Relaxed surfaces of Pd4Cu5Sb (P-1)

Miller indices refer to the conventional cell with roughly a = 4.6 Å, b = 5.5 Å, c = 6.2 Å, alpha = 76.5°, beta = 74.3°, gamma = 76.7°. A slab's termination, or an adsorbate's site, needn't be the most stable one. Unless it was free, the lattice is the bulk crystal's, which may come from another functional.

A (122) slab (25 Cu, 20 Pd and 5 Sb atoms), relaxed in r2SCAN:
50
Lattice="7.1555 0 0 3.528 8.7647 0 0 0 23.2356" pbc="T T F"
Sb 5.841 3.589 6.906
Cu 1.594 0.197 7.238
Pd 5.522 6.342 7.177
Pd 6.19 0.943 7.274
Cu 3.681 1.782 7.291
Pd 1.182 2.816 7.317
Pd 3.385 4.476 7.308
Cu 8.127 5.471 7.28
Cu 2.979 7.098 7.326
Cu 7.696 8.051 7.303
Pd 6.524 4.768 9.31
Cu 4.855 0.614 9.418
Pd 2.303 1.477 9.42
Cu 4.455 3.147 9.359
Cu 1.915 4.127 9.409
Sb 6.149 7.497 9.384
Cu 6.913 2.208 9.472
Cu 3.99 5.724 9.46
Pd 8.664 6.721 9.452
Pd 3.682 8.39 9.48
Cu 5.154 4.541 11.537
Pd 3.309 0.014 11.593
Pd 5.447 1.893 11.616
Sb 2.952 2.725 11.618
Pd 7.612 3.556 11.619
Pd 2.594 5.435 11.643
Cu 7.209 6.138 11.622
Cu 4.716 7.107 11.618
Cu 9.378 8.076 11.614
Cu 0.749 0.908 11.698
Cu 3.988 1.322 13.827
Cu 6.145 3.242 13.763
Pd 3.6 3.972 13.815
Cu 8.204 4.836 13.818
Pd 5.749 5.824 13.755
Pd 7.922 7.493 13.784
Cu 5.441 8.491 13.776
Pd 6.534 0.682 13.925
Cu 1.448 2.303 13.876
Sb 3.282 6.717 13.851
Pd 2.519 0.974 15.928
Pd 4.722 2.634 15.919
Cu 2.222 3.668 15.945
Cu 8.891 6.163 15.932
Cu 6.452 7.116 15.91
Pd 6.869 4.506 15.962
Cu 4.309 5.253 15.998
Cu 8.46 8.744 15.955
Pd 3.909 7.872 16.059
Sb 7.218 1.86 16.33

A (02-1) slab (25 Cu, 20 Pd and 5 Sb atoms), relaxed in r2SCAN:
50
Lattice="4.5499 0 0 -0.0415 13.7701 0 0 0 23.2786" pbc="T T F"
Sb 2.307 6.863 6.994
Pd 0.08 8.31 7.195
Cu 2.335 12.481 7.237
Cu 0.067 0.051 7.302
Cu 2.301 1.316 7.34
Pd 0.047 2.64 7.296
Cu 2.288 3.991 7.334
Pd 0.015 5.433 7.285
Cu 2.318 9.779 7.267
Pd 0.065 11.113 7.265
Pd 2.829 8.149 9.311
Cu 0.676 4.098 9.37
Cu 2.856 5.485 9.354
Cu 0.555 6.82 9.442
Cu 0.568 9.512 9.432
Pd 2.966 0.005 9.488
Cu 0.676 1.409 9.451
Pd 2.936 2.746 9.475
Pd 2.832 10.935 9.504
Sb 0.603 12.358 9.458
Cu 3.535 6.887 11.515
Cu 3.556 9.557 11.527
Sb 3.5 4.056 11.639
Pd 1.272 5.473 11.561
Pd 1.273 8.222 11.586
Cu 1.204 10.942 11.639
Pd 1.177 2.64 11.717
Pd 1.134 13.662 11.692
Cu 3.464 1.226 11.763
Cu 3.401 12.326 11.751
Cu 1.894 1.293 13.837
Pd 4.063 5.367 13.804
Cu 1.773 6.704 13.828
Pd 4.033 8.108 13.79
Sb 1.805 9.525 13.821
Pd 4.126 10.948 13.775
Cu 1.839 12.371 13.847
Cu 4.143 2.628 13.924
Cu 1.773 4.015 13.909
Pd 4.129 13.734 13.968
Cu 0.161 4.122 15.944
Cu 0.148 6.797 15.938
Pd 2.434 2.68 15.994
Pd 2.402 5.473 15.982
Cu 2.382 8.062 15.977
Cu 0.073 9.403 16.042
Pd 2.343 10.77 16.013
Cu 0.089 12.104 16.011
Pd 2.328 13.573 16.084
Sb 0.142 1.25 16.285

A (201) slab (25 Cu, 20 Pd and 5 Sb atoms), relaxed in r2SCAN:
50
Lattice="5.3966 0 0 1.8303 11.7213 0 0 0 23.1914" pbc="T T F"
Sb 5.737 11.017 6.951
Cu 1.389 3.994 7.239
Pd 2.616 1.591 7.32
Cu 5.351 1.756 7.263
Pd 3.989 4.006 7.304
Cu 2.762 6.356 7.314
Pd 5.546 6.355 7.252
Pd 1.608 8.72 7.259
Cu 4.191 8.656 7.305
Cu 3.058 11.021 7.381
Pd 5.015 0.223 9.303
Pd 1.102 2.58 9.42
Cu 2.528 4.903 9.416
Sb 5.224 4.896 9.402
Pd 3.959 7.21 9.447
Cu 1.341 7.323 9.393
Cu 2.766 9.579 9.394
Pd 5.353 9.617 9.417
Cu 2.251 0.213 9.497
Cu 3.729 2.507 9.456
Cu 2.358 3.42 11.533
Pd 1.084 5.796 11.531
Pd 3.511 1.04 11.602
Cu 0.88 1.106 11.576
Cu 5.15 8.091 11.616
Pd 2.519 8.156 11.589
Cu 3.93 10.459 11.596
Sb 6.628 10.459 11.596
Pd 4.946 3.4 11.661
Cu 3.672 5.777 11.658
Pd 2.07 1.987 13.744
Cu 2.301 6.689 13.735
Cu 3.779 8.984 13.695
Cu 4.689 1.873 13.798
Sb 0.806 4.301 13.789
Cu 3.502 4.293 13.776
Pd 4.928 6.616 13.771
Pd 2.507 11.3 13.774
Cu 5.094 11.338 13.798
Pd 6.411 8.974 13.888
Cu 4.802 9.897 15.81
Cu 1.839 0.541 15.886
Pd 4.421 0.476 15.932
Pd 0.484 2.842 15.939
Cu 3.268 2.84 15.877
Pd 2.041 5.19 15.887
Cu 6.075 7.44 15.929
Pd 3.413 7.605 15.871
Cu 4.641 5.202 15.952
Sb 2.123 9.9 16.24

A (10-2) slab (25 Cu, 20 Pd and 5 Sb atoms), relaxed in r2SCAN:
50
Lattice="5.3966 0 0 -1.8567 11.7621 0 0 0 23.1499" pbc="T T F"
Sb 2.799 0.032 7.002
Pd 4.104 2.349 7.233
Cu -0.062 4.721 7.202
Pd 1.091 7.101 7.243
Cu 1.261 2.459 7.295
Pd 2.567 4.78 7.295
Cu 3.772 7.139 7.303
Cu 2.402 9.357 7.27
Pd -0.345 9.499 7.304
Cu 0.132 0.048 7.351
Pd 2.089 10.931 9.317
Cu -0.124 1.428 9.415
Pd 2.458 1.52 9.414
Sb 3.762 3.84 9.382
Cu 1.081 3.865 9.401
Pd -0.358 6.162 9.358
Cu 2.247 6.299 9.415
Cu 0.919 8.564 9.36
Pd 3.542 8.587 9.46
Cu -0.634 10.922 9.47
Cu 3.808 0.642 11.51
Pd -0.377 2.996 11.516
Pd 1.037 0.647 11.634
Cu 2.249 3.001 11.64
Cu 0.911 5.272 11.566
Pd 3.491 5.389 11.599
Sb -0.598 7.703 11.575
Cu 2.1 7.703 11.575
Pd 0.709 10.016 11.551
Cu 3.289 10.133 11.584
Pd 3.598 2.123 13.735
Cu 0.784 2.215 13.735
Cu -0.563 4.483 13.68
Pd 0.658 6.818 13.69
Cu 1.953 9.106 13.735
Cu 3.119 11.54 13.749
Pd 2.111 4.474 13.832
Cu 3.281 6.842 13.79
Pd -0.839 9.243 13.791
Sb 0.438 11.565 13.768
Cu 0.528 3.595 15.799
Pd -0.852 5.907 15.846
Cu 0.428 8.266 15.847
Cu 4.795 1.184 15.854
Pd 1.952 1.294 15.917
Cu 1.798 6.049 15.88
Pd 3.109 8.304 15.906
Pd 1.632 10.626 15.855
Cu -1.135 10.684 15.948
Sb 3.257 3.611 16.148

A (01-1) slab (30 Cu, 24 Pd and 6 Sb atoms), relaxed in r2SCAN:
60
Lattice="4.5499 0 0 -1.2867 17.1781 0 0 0 24.919" pbc="T T F"
Cu 0.072 0.218 7.425
Cu 2.307 1.395 7.669
Cu -0.606 10.015 7.761
Pd 0.061 2.64 7.947
Pd 1.692 11.165 7.96
Cu 2.311 3.881 8.329
Cu -0.591 12.437 8.361
Sb -0.577 15.165 8.649
Pd 0.041 5.249 8.66
Sb 2.329 6.653 8.679
Pd 1.69 13.798 8.68
Pd 0.089 7.99 9.217
Pd 1.694 16.559 9.216
Cu 2.336 9.314 9.589
Cu 0.714 0.785 9.687
Pd 2.974 2.054 10.043
Pd 0.076 10.612 10.097
Cu 0.716 3.415 10.334
Cu 2.357 11.949 10.317
Cu 2.879 4.755 10.666
Cu -0.032 13.325 10.699
Cu 0.539 6.028 11.122
Cu 2.164 14.632 11.134
Pd 2.79 7.312 11.288
Pd -0.128 15.892 11.28
Cu 0.525 8.551 11.781
Cu 2.172 17.161 11.759
Pd 2.769 9.953 12.127
Pd 1.186 1.378 12.165
Sb 3.518 2.788 12.431
Sb 0.563 11.362 12.488
Pd 1.312 4.196 12.792
Pd 2.894 12.771 12.754
Cu 3.556 5.599 13.138
Cu 0.622 14.167 13.16
Pd 1.291 6.837 13.631
Pd 2.922 15.436 13.639
Cu 3.541 8.122 13.797
Cu 0.63 16.696 13.786
Cu 4.113 0.824 14.22
Cu 1.201 9.394 14.253
Cu 1.723 2.2 14.602
Cu 3.365 10.734 14.585
Pd 4.004 3.538 14.822
Pd 1.107 12.095 14.876
Cu 3.367 13.364 15.232
Cu 1.745 4.836 15.33
Pd 3.991 6.159 15.702
Pd 1.1 14.769 15.703
Pd 2.391 0.352 16.239
Sb 1.752 7.496 16.24
Pd -0.51 8.901 16.259
Sb -1.179 16.163 16.27
Cu 0.122 1.713 16.558
Cu 1.77 10.269 16.59
Pd 2.389 2.985 16.959
Pd -0.53 11.509 16.972
Cu 0.136 4.134 17.158
Cu 1.773 12.755 17.25
Cu -0.541 13.932 17.494

A (10-1) slab (20 Cu, 16 Pd and 4 Sb atoms), relaxed in r2SCAN:
40
Lattice="5.3966 0 0 2.49 8.2066 0 0 0 26.2716" pbc="T T F"
Pd 5.574 3.815 7.317
Cu 2.807 3.834 7.4
Cu 6.832 5.959 7.893
Pd 4.053 6.021 7.979
Sb 2.831 0.07 8.218
Cu 0.159 0 8.587
Pd 4.097 2.229 8.978
Cu 1.322 2.298 9.012
Cu 5.297 4.535 9.705
Pd 2.506 4.544 9.804
Pd 6.443 6.86 10.281
Cu 3.711 6.809 10.423
Cu 5.274 0.821 10.927
Pd 2.462 0.899 10.93
Cu 1.076 3.121 11.578
Sb 3.776 3.111 11.558
Pd 5.051 5.37 12.164
Cu 2.235 5.485 12.236
Cu 6.281 7.703 12.768
Pd 3.522 7.666 12.869
Pd 5.024 1.728 13.403
Cu 2.266 1.692 13.504
Cu 6.312 3.909 14.036
Pd 3.496 4.025 14.107
Cu 2.074 6.274 14.694
Sb 4.77 6.284 14.714
Pd 3.594 0.29 15.342
Cu 0.783 0.367 15.345
Cu 4.835 2.586 15.849
Pd 2.103 2.535 15.991
Pd 6.041 4.851 16.467
Cu 3.249 4.86 16.567
Cu 7.224 7.097 17.26
Pd 4.45 7.166 17.294
Cu 0.5 1.189 17.685
Sb 3.226 1.118 18.054
Pd 4.493 3.374 18.293
Cu 1.714 3.436 18.378
Cu 5.739 5.56 18.872
Pd 2.972 5.58 18.954
